Relaxed point defects in ZnAl2GeN4 (I-42m)

Each is one defect in a periodic cell, named by the atoms that it adds and removes. Nearby atoms may have rearranged, and its site needn't be the most stable one. Unless it was free, the lattice is the bulk crystal's, which may come from another functional.

One interstitial B atom (Al40BGe20N80Zn20, charge +3), loosely relaxed in r2SCAN:
161
Lattice="8.923 4.4615 -8.7258 4.4615 -8.923 -8.7258 -4.4615 8.923 -8.7258" pbc="T T T"
N 7.874 3.414 -22.981
Zn 6.694 6.69 -21.808
Zn 6.783 2.33 -21.735
N 7.857 1.038 -20.696
N 5.497 3.406 -20.687
N 7.879 5.5 -20.668
N 5.508 7.878 -20.667
Al 6.703 -0.002 -19.614
Al 11.156 -0.01 -19.647
Al 4.455 2.248 -19.612
Al 8.921 2.224 -19.639
Al 6.686 4.469 -19.63
Al 4.458 6.7 -19.634
N 7.742 -1.192 -18.608
N 5.637 1.182 -18.611
N 10.099 1.171 -18.615
N 3.268 3.295 -18.596
N 7.728 3.268 -18.616
N 5.631 5.649 -18.6
N 5.658 10.11 -18.616
Ge 11.157 -2.232 -17.466
Zn 8.917 -0.009 -17.46
Ge 2.229 2.229 -17.455
Ge 6.68 2.23 -17.459
Zn 8.894 4.442 -17.47
Zn 4.448 4.474 -17.452
Ge 6.694 6.688 -17.459
Zn 4.493 8.93 -17.47
Zn 4.462 -0.001 -17.447
N 7.744 -3.282 -16.315
N 12.209 -3.272 -16.32
N 1.197 -1.183 -16.322
N 5.646 -1.189 -16.318
N 10.103 -1.192 -16.321
N 3.279 1.186 -16.315
N 7.728 1.178 -16.322
N 1.183 3.28 -16.313
N 5.633 3.288 -16.32
N 7.742 5.637 -16.32
N 3.219 5.704 -16.296
N 5.646 7.739 -16.32
N 3.301 10.124 -16.325
Al 11.166 -4.434 -15.282
Al 4.463 -2.233 -15.284
Al 8.923 -2.231 -15.282
Al 2.24 -0.001 -15.283
Al 6.686 -0.004 -15.284
Al 11.145 -0.032 -15.281
Al 0.004 2.227 -15.28
Al 4.463 2.228 -15.282
Al 8.898 2.211 -15.283
Al 2.232 4.443 -15.273
Al 6.688 4.459 -15.283
Al 4.479 6.694 -15.277
Al 2.373 8.928 -15.277
Al 4.49 11.167 -15.284
N 0.898 9.819 -14.425
N 9.976 1.043 -14.254
N 5.51 5.51 -14.252
N 5.509 9.965 -14.251
N 5.508 -3.419 -14.249
N 9.973 -3.41 -14.238
N 3.415 -1.053 -14.248
N 7.876 -1.049 -14.249
N 1.051 1.045 -14.247
N 5.51 1.046 -14.248
N -1.046 3.407 -14.236
N 3.42 3.416 -14.247
N 7.878 3.413 -14.25
N 1.06 5.482 -14.218
N 3.434 7.862 -14.224
Ge 4.46 -4.466 -13.106
Ge 8.918 -4.429 -13.083
Zn 2.233 -2.239 -13.11
Zn 6.688 -2.229 -13.108
Ge 0.008 0.008 -13.101
Ge 4.463 -0.003 -13.111
Ge 8.918 -0.015 -13.101
Zn 2.24 2.227 -13.105
Zn 6.693 2.227 -13.11
Ge 0.008 4.423 -13.08
Ge 4.47 4.462 -13.104
Ge 8.899 4.459 -13.09
Zn 2.251 6.669 -13.084
Zn 6.697 6.694 -13.102
Ge 4.488 8.921 -13.09
Ge 0 8.922 -12.97
N 3.407 -3.427 -11.965
N 1.035 -1.063 -11.964
N 5.508 -1.045 -11.952
N 3.42 1.04 -11.951
N 7.893 1.056 -11.964
N 5.522 3.421 -11.964
N -1.033 5.511 -11.958
N 7.877 5.512 -11.951
N 5.512 7.869 -11.951
N 5.507 -5.5 -11.947
N 7.867 -3.401 -11.935
N 1.06 3.395 -11.932
N 3.422 5.494 -11.943
N 1.063 7.856 -11.936
N -1.063 9.988 -11.938
Al 4.449 -2.246 -10.956
Al 2.221 -0.02 -10.955
Al 6.706 0.014 -10.955
Al 4.479 2.241 -10.955
Al 4.462 -6.691 -10.916
Al 6.684 -4.456 -10.912
Al 0.006 2.214 -10.907
Al 8.927 2.232 -10.913
Al -2.223 4.447 -10.903
Al 2.244 4.45 -10.909
Al 6.695 4.467 -10.921
Al 0.008 6.672 -10.885
Al 4.466 6.687 -10.915
Al -2.239 8.922 -10.888
N 5.645 -7.734 -9.881
N 3.278 -5.647 -9.885
N 5.618 -3.256 -9.865
N 3.252 -1.217 -9.91
N 7.72 -1.154 -9.865
N 1.207 1.147 -9.864
N 5.678 1.212 -9.911
N -1.168 3.266 -9.875
N 3.311 3.252 -9.864
N 7.752 3.287 -9.889
N 1.197 5.625 -9.872
N 5.651 5.645 -9.885
N -1.175 7.737 -9.885
Zn 4.465 -0.001 -9.023
Ge 6.686 -2.224 -8.769
Ge 2.24 2.219 -8.771
Zn 4.469 -8.918 -8.732
Zn 4.46 -4.493 -8.745
Ge 2.214 -2.257 -8.743
Ge 6.715 2.251 -8.743
Zn 0.015 4.444 -8.736
Zn 4.472 4.494 -8.744
Ge -2.217 6.688 -8.734
Ge 2.235 6.691 -8.73
N 3.263 -3.304 -7.598
N 1.164 -1.209 -7.6
N 1.245 3.216 -7.574
N 5.666 3.299 -7.599
N -1.169 5.629 -7.597
N 5.498 -1.038 -7.469
N 3.429 1.032 -7.471
B 4.463 -0.003 -6.672
Al 2.092 -0.012 -6.553
Al -0.014 2.224 -6.555
Al 4.469 2.371 -6.551
Al -2.223 4.459 -6.559
Al 2.233 4.477 -6.552
Al 4.458 -2.376 -6.547
N 3.566 -0.901 -5.699
N 1.03 1.055 -5.502
N -1.042 3.41 -5.529
N 3.405 3.437 -5.498
Zn 2.213 2.247 -4.371
Zn 2.142 -2.335 -4.279
N 1.068 -1.042 -3.243

One interstitial Mg atom (Al20Ge10MgN40Zn10), loosely relaxed in r2SCAN:
81
Lattice="-4.4615 0 8.7258 -8.923 4.4615 0 -6.6923 -6.6923 -4.3629" pbc="T T T"
N -7.917 -5.438 -3.226
N -9.992 -3.403 -3.219
Al -11.156 -4.46 -2.18
Al -6.729 -4.448 -2.209
Al -13.364 -2.269 -2.222
Al -8.928 -2.24 -2.179
Al -11.187 -0.014 -2.191
N -14.701 -1.322 -1.259
N -12.363 1.007 -1.258
N -10.104 -1.187 -1.159
N -5.648 -1.198 -1.157
N -7.747 1.164 -1.152
N -10.107 -5.628 -1.127
N -12.194 -3.263 -1.135
N -7.732 -3.273 -1.126
Zn -13.599 -0.231 -0.211
Zn -13.385 -4.444 -0.013
Zn -8.925 -4.446 0.011
Ge -15.67 -2.28 0.024
Ge -11.144 -2.208 -0.002
Ge -6.668 -2.227 0.007
Zn -8.946 -0.006 0.001
Zn -4.462 -0.036 -0.001
Ge -6.671 2.2 -0.018
Ge -10.445 2.937 0.414
Mg -12.147 1.265 0.623
N -14.57 -3.285 1.148
N -5.57 -3.296 1.141
N -12.22 -1.125 1.132
N -5.633 1.165 1.149
N -7.675 3.238 1.135
N -10.105 -3.247 1.157
N -16.661 -1.171 1.152
N -7.718 -1.189 1.158
N -3.388 -1.208 1.221
N -10.137 1.074 1.205
Al -11.16 -4.433 2.176
Al -17.847 -2.236 2.17
Al -13.396 -2.227 2.165
Al -8.888 -2.246 2.189
Al -15.597 -0.009 2.18
Al -6.71 0.026 2.193
Al -2.228 -0.005 2.212
Al -8.944 2.248 2.207
Al -4.576 -2.157 2.345
Al -11.087 -0.115 2.32
N -9.942 -5.47 3.177
N -16.805 -3.435 3.186
N -12.354 -3.398 3.196
N -7.837 -3.415 3.216
N -14.439 -1.07 3.205
N -12.36 1.018 3.194
N -7.891 1.06 3.233
N -9.924 -1.12 3.283
N -5.582 -0.992 3.31
N -10.023 3.373 3.299
Ge -13.415 -4.435 4.345
Zn -15.63 -2.255 4.334
Zn -11.018 -6.553 4.408
Ge -8.901 -4.454 4.357
Zn -11.172 -2.271 4.381
Zn -6.718 -2.237 4.428
Ge -13.406 -0.041 4.363
Ge -8.908 -0.008 4.39
Ge -4.464 0.041 4.401
Zn -11.18 2.191 4.384
N -9.998 -3.435 5.476
N -16.797 -1.091 5.46
N -12.338 -1.068 5.502
N -7.894 -1.053 5.531
N -14.434 1.013 5.495
N -9.984 1.024 5.514
N -5.519 1.098 5.508
N -12.329 3.411 5.49
Al -8.927 -2.273 6.545
Al -11.161 -0.024 6.547
Al -6.703 0.016 6.513
Al -13.375 2.203 6.502
Al -8.929 2.212 6.536
N -5.597 -1.146 7.392
N -7.751 1.175 7.578

One interstitial Mg atom (Al20Ge10MgN40Zn10, charge +1, atomic moments summing to 0.6 μB), loosely relaxed in r2SCAN:
81
Lattice="-4.4615 0 8.7258 -8.923 4.4615 0 -6.6923 -6.6923 -4.3629" pbc="T T T"
N -7.922 -5.497 -3.25
N -9.979 -3.405 -3.219
Al -11.156 -4.451 -2.182
Al -6.746 -4.466 -2.232
Al -13.382 -2.285 -2.241
Al -8.923 -2.234 -2.183
Al -11.159 0.011 -2.165
N -14.713 -1.332 -1.283
N -10.096 -1.183 -1.153
N -5.643 -1.187 -1.151
N -7.748 1.165 -1.157
N -10.111 -5.624 -1.137
N -12.203 -3.259 -1.144
N -7.728 -3.278 -1.141
N -12.241 1.127 -1.144
Zn -13.577 -0.215 -0.353
Zn -13.384 -4.436 -0.011
Zn -8.926 -4.441 0.004
Ge -15.676 -2.282 0.007
Ge -11.144 -2.208 -0.007
Ge -6.668 -2.229 -0.002
Zn -8.925 -0.019 -0.005
Zn -4.47 -0.015 -0.002
Ge -6.685 2.205 -0.023
Ge -10.67 2.705 0.247
Mg -12.29 1.094 0.838
N -14.576 -3.276 1.14
N -5.563 -3.286 1.14
N -16.66 -1.172 1.138
N -12.21 -1.113 1.134
N -5.641 1.18 1.148
N -7.734 3.232 1.117
N -10.104 -3.244 1.155
N -7.713 -1.192 1.158
N -3.36 -1.22 1.212
N -10.136 1.092 1.209
Al -11.149 -4.426 2.189
Al -8.874 -2.259 2.188
Al -17.843 -2.223 2.177
Al -13.395 -2.222 2.165
Al -15.592 -0.014 2.171
Al -6.718 0.038 2.19
Al -2.244 0.007 2.203
Al -8.936 2.234 2.203
Al -4.602 -2.121 2.369
Al -11.046 -0.147 2.357
N -9.949 -5.477 3.201
N -16.807 -3.419 3.203
N -12.348 -3.392 3.207
N -7.832 -3.428 3.218
N -14.438 -1.067 3.208
N -12.356 1.021 3.165
N -7.893 1.061 3.237
N -10.021 3.379 3.238
N -9.89 -1.137 3.307
N -5.591 -0.963 3.319
Ge -13.414 -4.441 4.341
Zn -11.084 -6.622 4.369
Ge -8.899 -4.459 4.367
Zn -11.157 -2.281 4.405
Zn -15.625 -2.24 4.355
Zn -6.724 -2.237 4.418
Ge -13.405 -0.035 4.358
Ge -8.889 -0.004 4.409
Ge -4.458 0.061 4.405
Zn -11.17 2.203 4.361
N -9.965 -3.435 5.52
N -16.794 -1.065 5.504
N -12.333 -1.058 5.495
N -7.868 -1.046 5.547
N -14.424 1.033 5.493
N -9.983 1.037 5.507
N -5.509 1.112 5.514
N -12.317 3.422 5.48
Al -11.156 -0.019 6.541
Al -6.694 0.047 6.51
Al -13.348 2.211 6.487
Al -8.936 2.229 6.54
Al -8.9 -2.25 6.576
N -5.553 -1.105 7.412
N -7.756 1.182 7.574

One interstitial Mg atom (Al40Ge20MgN80Zn20, charge +2), relaxed in r2SCAN:
161
Lattice="8.923 4.4615 -8.7258 4.4615 -8.923 -8.7258 -4.4615 8.923 -8.7258" pbc="T T T"
N 7.865 3.415 -22.957
Zn 6.697 2.257 -21.775
Ge 8.917 4.462 -21.808
Zn 6.696 6.7 -21.804
N 7.875 1.044 -20.661
N 5.501 3.425 -20.656
N 7.872 5.509 -20.663
N 5.504 7.888 -20.661
Al 6.691 0 -19.62
Al 11.156 -0.011 -19.622
Al 4.462 2.233 -19.623
Al 8.918 2.228 -19.622
Al 6.692 4.464 -19.625
Al 4.469 6.685 -19.648
N 7.736 -1.188 -18.595
N 5.645 1.186 -18.595
N 10.101 1.171 -18.596
N 3.275 3.281 -18.595
N 7.737 3.279 -18.594
N 5.637 5.653 -18.593
N 5.664 10.131 -18.62
Zn 4.492 4.426 -17.463
Ge 6.712 6.674 -17.451
Zn 4.688 8.921 -17.453
Ge 6.683 -2.226 -17.448
Ge 11.15 -2.234 -17.447
Zn 0.024 0.039 -17.438
Zn 4.463 0.009 -17.446
Zn 8.918 -0.011 -17.447
Ge 2.233 2.232 -17.447
Ge 6.698 2.224 -17.448
Ge 2.229 6.484 -17.448
N 7.731 -3.27 -16.299
N 12.199 -3.276 -16.296
N 1.167 -1.191 -16.309
N 5.637 -1.183 -16.302
N 10.11 -1.184 -16.302
N 3.271 1.182 -16.302
N 7.744 1.179 -16.302
N 1.185 3.273 -16.295
N 5.65 3.267 -16.299
N 3.304 5.588 -16.275
N 7.745 5.634 -16.303
N 5.66 7.711 -16.282
N 3.235 10.111 -16.291
Al 4.453 -2.233 -15.277
Al 8.92 -2.225 -15.271
Al 2.216 0.001 -15.276
Al 6.69 -0.002 -15.276
Al -0.001 2.23 -15.26
Al 4.461 2.222 -15.271
Al 8.928 2.229 -15.277
Al 6.697 4.452 -15.269
Al 11.153 -4.424 -15.235
Al 2.23 4.422 -15.233
Al 4.473 6.672 -15.243
Al 4.464 11.163 -15.249
Al 2.231 8.922 -15.027
N 5.494 -3.418 -14.241
N 9.962 -3.395 -14.216
N 3.387 -1.058 -14.25
N 7.876 -1.043 -14.234
N 1.041 1.042 -14.23
N 5.504 1.038 -14.235
N 9.993 1.054 -14.249
N -1.044 3.416 -14.229
N 3.42 3.392 -14.215
N 7.887 3.414 -14.241
N 1.058 5.506 -14.228
N 5.514 5.491 -14.225
N 3.441 7.845 -14.179
N 1.018 9.998 -14.182
N 5.497 9.959 -14.237
Ge 4.456 -4.469 -13.093
Ge 8.92 -4.453 -13.081
Zn 6.693 -2.255 -13.123
Zn 2.222 -2.239 -13.087
Ge 4.426 -0.005 -13.123
Ge 8.954 0.001 -13.122
Zn 2.224 2.218 -13.079
Zn 6.688 2.248 -13.125
Ge 4.462 4.45 -13.079
Ge 0.004 4.457 -13.082
Zn 6.694 6.69 -13.088
Ge -0.028 8.922 -13.052
Ge 4.488 8.921 -13.05
Zn 2.226 6.664 -13.042
N 5.502 -5.518 -11.954
N 5.475 -1.075 -11.991
N 7.906 1.071 -11.991
N 7.88 5.514 -11.952
N 3.403 -3.428 -11.947
N 7.864 -3.408 -11.937
N 1.036 -1.057 -11.945
N 3.417 1.032 -11.935
N 1.049 3.409 -11.936
N 5.519 3.404 -11.937
N -1.037 5.515 -11.945
N 3.421 5.493 -11.927
N 1.045 7.878 -11.935
N 5.52 7.862 -11.925
N -1.061 9.982 -11.928
Al 6.69 -0.002 -11.145
Al 4.46 -6.693 -10.911
Al 6.693 -4.495 -10.934
Al 4.445 -2.249 -10.928
Al 2.209 -0.007 -10.922
Al -0.002 2.229 -10.906
Al 4.451 2.234 -10.922
Al 8.936 2.246 -10.929
Al -2.211 4.464 -10.922
Al 2.228 4.455 -10.898
Al 6.689 4.491 -10.933
Al 0.003 6.693 -10.897
Al 4.459 6.687 -10.895
Al -2.236 8.933 -10.899
N 5.645 -7.729 -9.87
N 3.277 -5.657 -9.868
N 5.615 -3.332 -9.895
N 3.257 -1.21 -9.892
N 7.696 -1.191 -9.881
N 1.185 1.18 -9.871
N 5.686 1.189 -9.88
N -1.188 3.278 -9.872
N 3.284 3.267 -9.865
N 7.768 3.329 -9.894
N 1.183 5.641 -9.868
N 5.646 5.639 -9.868
N -1.18 7.751 -9.872
Zn 4.437 -4.502 -8.707
Ge 2.213 -2.254 -8.722
Zn 0.002 -0.007 -8.726
Zn 4.234 -0.002 -8.724
Mg 6.692 -0.002 -8.723
Ge 2.208 2.246 -8.725
Ge 6.692 2.436 -8.722
Zn -0.008 4.466 -8.728
Zn 4.43 4.494 -8.733
Ge -2.216 6.714 -8.724
N 3.292 -3.274 -7.581
N 1.193 -1.183 -7.581
N 5.686 -1.192 -7.565
N 3.26 1.209 -7.556
N 1.174 3.286 -7.578
N -1.197 5.642 -7.582
N 5.618 3.332 -7.549
Al 2.243 -4.466 -6.549
Al 4.457 -2.243 -6.522
Al 2.216 0 -6.528
Al -0.002 2.229 -6.545
Al 4.448 2.248 -6.519
Al -2.22 4.458 -6.528
Al 2.222 4.469 -6.545
N 3.423 -1.039 -5.511
N 1.046 1.051 -5.51
N -1.05 3.407 -5.509
N 3.407 3.43 -5.502
Zn 2.237 -2.229 -4.359
Ge 0.002 0.004 -4.368
Zn 2.227 2.231 -4.369
N 1.056 -1.037 -3.222

One interstitial P atom (Al20Ge10N40PZn10, charge -3), loosely relaxed in r2SCAN:
81
Lattice="-4.4615 0 8.7258 -8.923 4.4615 0 -6.6923 -6.6923 -4.3629" pbc="T T T"
N -7.867 -5.45 -3.176
N -9.989 -3.467 -3.246
Al -11.164 -4.487 -2.18
Al -6.651 -4.47 -2.169
Al -8.896 -2.329 -2.211
Al -13.347 -2.232 -2.173
Al -11.131 -0.055 -2.17
N -12.544 1.002 -1.474
N -12.196 -3.299 -1.151
N -10.065 -1.367 -1.193
N -5.7 -1.172 -1.175
N -7.775 1.192 -1.155
N -10.09 -5.585 -1.083
N -7.699 -3.311 -1.134
N -14.581 -1.241 -1.134
P -11.401 1.026 -0.164
Zn -8.894 -4.451 0.041
Zn -13.376 -4.429 0.009
Ge -11.133 -2.294 0.011
Ge -15.62 -2.244 0.049
Ge -6.68 -2.24 0.013
Zn -8.982 -0.026 -0.028
Zn -4.516 -0.003 -0.029
Ge -6.721 2.222 0.008
Zn -13.448 -0.092 0.086
Ge -10.683 2.895 0.407
N -5.676 1.182 1.147
N -14.6 -3.317 1.182
N -10.069 -3.3 1.182
N -5.654 -3.295 1.166
N -12.232 -1.391 1.203
N -16.649 -1.178 1.189
N -7.715 -1.215 1.16
N -7.674 3.306 1.16
N -3.443 -0.935 1.284
N -9.794 0.894 1.486
Al -4.433 -2.218 2.148
Al -11.185 -0.049 2.117
Al -11.141 -4.474 2.187
Al -13.415 -2.324 2.222
Al -17.856 -2.247 2.174
Al -8.918 -2.223 2.205
Al -15.611 0.002 2.213
Al -6.711 0.004 2.199
Al -2.209 0.042 2.248
Al -8.926 2.283 2.195
N -9.925 -5.491 3.201
N -12.361 -3.486 3.228
N -16.824 -3.448 3.195
N -7.855 -3.408 3.242
N -14.437 -1.083 3.218
N -5.526 -1.052 3.246
N -12.355 1.017 3.206
N -10.013 -1.126 3.263
N -7.82 1.086 3.281
N -9.985 3.427 3.322
Zn -15.628 -2.287 4.337
Zn -11.207 -2.269 4.334
Ge -8.964 0.018 4.302
Zn -11.187 2.205 4.346
Zn -11.085 -6.622 4.388
Ge -13.4 -4.522 4.363
Ge -8.898 -4.465 4.378
Zn -6.7 -2.214 4.402
Ge -13.396 -0.013 4.354
Ge -4.465 0.01 4.365
N -10.045 -3.438 5.428
N -16.766 -1.11 5.462
N -12.363 -1.082 5.5
N -7.925 -1.011 5.477
N -14.437 1.023 5.498
N -10.016 1.024 5.497
N -5.498 1.111 5.469
N -12.33 3.407 5.487
Al -9.027 -2.197 6.441
Al -11.211 0.002 6.534
Al -6.714 0.051 6.46
Al -8.969 2.191 6.531
Al -13.443 2.253 6.548
N -5.548 -0.949 7.391
N -7.774 1.171 7.555

One interstitial P atom (Al20Ge10N40PZn10, charge -1), loosely relaxed in r2SCAN:
81
Lattice="-4.4615 0 8.7258 -8.923 4.4615 0 -6.6923 -6.6923 -4.3629" pbc="T T T"
Zn -15.579 -2.212 -4.333
N -10.002 -3.456 -3.258
N -7.902 -5.505 -3.234
Al -6.816 -4.258 -2.361
Al -13.08 -2.417 -2.403
Al -11.096 -4.606 -2.221
Al -9.028 -2.204 -2.201
Al -11.411 -0.096 -2.118
N -12.124 -3.547 -1.187
N -7.832 -3.221 -1.169
N -10.175 -1.187 -1.167
N -5.696 -1.193 -1.174
N -7.796 1.138 -1.178
N -10.061 -5.706 -1.121
N -12.812 -1.164 -1.139
N -12.205 1.35 -1.105
P -14.454 -0.941 -0.978
Ge -11.352 -2.181 -0.08
Zn -8.975 -4.431 0.019
Ge -6.741 -2.214 -0.01
Zn -4.475 -0.07 -0.019
Zn -9.01 -0.022 -0.031
Ge -6.717 2.143 -0.043
Ge -11.123 2.303 0.021
Ge -15.678 -2.338 0.147
Zn -13.139 0.307 0.386
N -10.191 -3.241 1.106
N -7.794 -1.156 1.119
N -5.652 1.108 1.1
N -7.711 3.236 1.119
N -14.56 -3.364 1.23
N -5.703 -3.142 1.245
N -16.748 -1.205 1.203
N -3.268 -1.154 1.189
N -10.11 1.212 1.166
N -12.148 -1.175 1.346
Al -11.185 -4.437 2.148
Al -8.994 -2.206 2.122
Al -17.917 -2.26 2.21
Al -13.389 -2.228 2.213
Al -4.481 -2.151 2.247
Al -15.654 0.02 2.159
Al -6.726 -0.015 2.172
Al -2.188 -0.011 2.218
Al -8.903 2.234 2.194
Al -11.133 0.044 2.262
N -7.922 -3.364 3.142
N -10.036 -5.5 3.183
N -16.843 -3.491 3.175
N -12.362 -3.435 3.229
N -14.448 -1.024 3.164
N -9.958 -1.023 3.232
N -7.888 1.039 3.216
N -5.547 -1.005 3.254
N -12.385 1.077 3.251
N -9.98 3.363 3.257
Zn -15.573 -2.3 4.203
Ge -13.419 -4.498 4.326
Ge -8.937 -4.451 4.259
Zn -11.187 -2.185 4.303
Zn -6.738 -2.249 4.349
Ge -13.475 0.018 4.373
Ge -8.912 -0.007 4.369
Ge -4.476 0.007 4.389
Zn -11.192 2.214 4.398
Zn -6.699 2.195 4.354
N -16.744 -1.097 5.185
N -9.949 -3.352 5.418
N -12.401 -1.06 5.474
N -7.871 -1.037 5.512
N -14.547 1.015 5.539
N -10 1.008 5.504
N -5.527 1.041 5.524
N -12.385 3.381 5.525
Al -8.939 -2.201 6.537
Al -11.211 -0.032 6.512
Al -6.681 -0.019 6.547
Al -13.456 2.191 6.538
Al -8.948 2.149 6.558
N -5.605 -1.145 7.603
N -7.763 1.122 7.578

One interstitial P atom (Al20Ge10N40PZn10, charge +1), loosely relaxed in r2SCAN:
81
Lattice="-4.4615 0 8.7258 -8.923 4.4615 0 -6.6923 -6.6923 -4.3629" pbc="T T T"
Zn -15.613 -2.22 -4.329
N -7.966 -5.531 -3.252
N -9.973 -3.42 -3.148
N -12.354 -1.024 -3.122
Al -6.833 -4.49 -2.245
Al -13.417 -2.371 -2.248
Al -11.01 0.036 -2.231
Al -11.148 -4.471 -2.126
Al -8.911 -2.243 -2.129
N -14.781 -1.402 -1.462
N -12.01 1.362 -1.369
Zn -13.38 0.016 -1.308
N -10.096 -5.64 -1.101
N -12.215 -3.261 -1.104
N -7.72 -3.299 -1.083
N -10.097 -1.168 -1.109
N -5.607 -1.193 -1.105
N -7.73 1.148 -1.142
Zn -13.393 -4.465 0.036
Ge -15.609 -2.208 0.029
Ge -11.169 -2.196 0.022
Ge -6.644 -2.246 0.032
Zn -8.886 -0.009 0.041
Zn -4.436 0 0.046
Ge -6.678 2.174 -0.005
Ge -11.121 2.251 -0.001
Zn -8.948 -4.452 0.062
P -13.716 -0.301 0.767
N -10.098 1.174 1.146
N -7.752 3.198 1.088
N -14.586 -3.309 1.169
N -10.139 -3.224 1.19
N -16.701 -1.178 1.188
N -7.686 -1.218 1.186
N -3.266 -1.205 1.166
N -5.621 1.179 1.178
N -12.207 -1.144 1.327
N -5.605 -3.269 1.362
Al -11.169 -4.432 2.229
Al -17.858 -2.227 2.228
Al -8.903 -2.228 2.222
Al -6.666 0.007 2.216
Al -2.232 -0.015 2.219
Al -8.935 2.247 2.193
Al -13.481 -2.26 2.278
Al -4.391 -2.174 2.3
Al -15.645 -0.082 2.303
Al -11.082 0.048 2.265
N -7.868 1.072 3.207
N -9.974 -5.483 3.263
N -16.798 -3.414 3.255
N -12.363 -3.409 3.269
N -7.877 -3.417 3.277
N -9.939 -1.045 3.26
N -5.483 -1.015 3.269
N -12.301 1.041 3.268
N -9.997 3.389 3.263
N -14.459 -1.079 3.388
Ge -13.445 -4.465 4.374
Ge -8.933 -4.452 4.401
Zn -11.156 -2.223 4.378
Zn -6.659 -2.216 4.385
Ge -13.328 -0.014 4.412
Ge -4.446 0.026 4.423
Ge -8.901 0.052 4.368
Zn -11.146 2.246 4.425
Zn -15.644 -2.275 4.463
N -7.825 -0.965 5.473
N -9.979 1.031 5.537
N -14.344 1.081 5.489
N -5.494 1.084 5.545
N -9.959 -3.411 5.599
N -12.312 -1.081 5.562
N -12.327 3.43 5.555
Al -8.87 -2.088 6.49
Al -11.141 -0.021 6.572
Al -6.666 0.031 6.571
Al -8.948 2.222 6.557
Al -13.359 2.251 6.578
N -5.609 -1.145 7.603
N -7.769 1.184 7.585

One interstitial P atom (Al20Ge10N40PZn10, charge +3), loosely relaxed in r2SCAN:
81
Lattice="-4.4615 0 8.7258 -8.923 4.4615 0 -6.6923 -6.6923 -4.3629" pbc="T T T"
N -7.895 -5.514 -3.239
N -9.969 -3.412 -3.185
Al -11.03 0.016 -2.277
Al -11.151 -4.459 -2.162
Al -6.777 -4.464 -2.224
Al -13.39 -2.315 -2.227
Al -8.917 -2.235 -2.168
N -12.049 1.315 -1.378
N -14.643 -1.254 -1.227
N -7.727 1.17 -1.16
N -10.099 -5.623 -1.12
N -12.212 -3.264 -1.121
N -7.731 -3.283 -1.118
N -10.097 -1.155 -1.131
N -5.612 -1.186 -1.139
Zn -13.344 0.032 -1.022
Zn -13.377 -4.457 0.026
Zn -8.944 -4.436 0.031
Ge -15.63 -2.23 0.032
Ge -11.153 -2.216 -0.024
Ge -6.665 -2.234 -0.025
Zn -8.857 -0.012 -0.008
Zn -4.457 0.04 -0.004
Ge -11.147 2.223 0.018
Ge -6.689 2.216 -0.015
N -3.262 -1.131 1.145
N -10.032 1.18 1.136
N -7.74 3.269 1.105
N -14.583 -3.285 1.15
N -10.138 -3.207 1.175
N -16.681 -1.175 1.156
N -7.668 -1.226 1.169
P -12.952 0.426 1.248
N -5.637 1.199 1.151
N -5.618 -3.352 1.31
N -12.271 -1.166 1.302
Al -11.153 -4.43 2.218
Al -8.874 -2.251 2.205
Al -17.859 -2.224 2.206
Al -6.693 0.047 2.188
Al -2.22 0.04 2.193
Al -8.895 2.271 2.172
Al -13.453 -2.325 2.275
Al -4.454 -1.968 2.276
Al -15.695 -0.073 2.288
Al -10.881 -0.01 2.257
N -12.449 0.909 2.957
N -9.966 -5.488 3.232
N -16.807 -3.413 3.218
N -7.871 1.092 3.207
N -9.971 3.428 3.213
N -12.335 -3.417 3.266
N -7.875 -3.42 3.273
N -14.476 -1.106 3.26
N -9.88 -1.087 3.289
N -5.541 -0.956 3.285
Ge -13.411 -4.468 4.377
Ge -8.934 -4.466 4.395
Zn -15.652 -2.284 4.412
Zn -11.14 -2.251 4.382
Zn -6.687 -2.207 4.378
Ge -13.395 -0.073 4.353
Ge -8.86 0.052 4.377
Ge -4.458 0.071 4.416
Zn -11.074 2.331 4.436
N -14.351 1.07 5.431
N -12.318 -1.061 5.5
N -7.821 -0.971 5.49
N -9.991 1.048 5.485
N -12.335 3.418 5.499
N -9.955 -3.419 5.574
N -16.802 -1.038 5.565
N -5.497 1.094 5.552
Al -8.89 -2.113 6.457
Al -11.153 -0.001 6.541
Al -6.66 0.024 6.578
Al -13.37 2.238 6.55
Al -8.938 2.228 6.555
N -5.63 -1.188 7.595
N -7.75 1.197 7.577
Zn -4.464 0.002 8.714
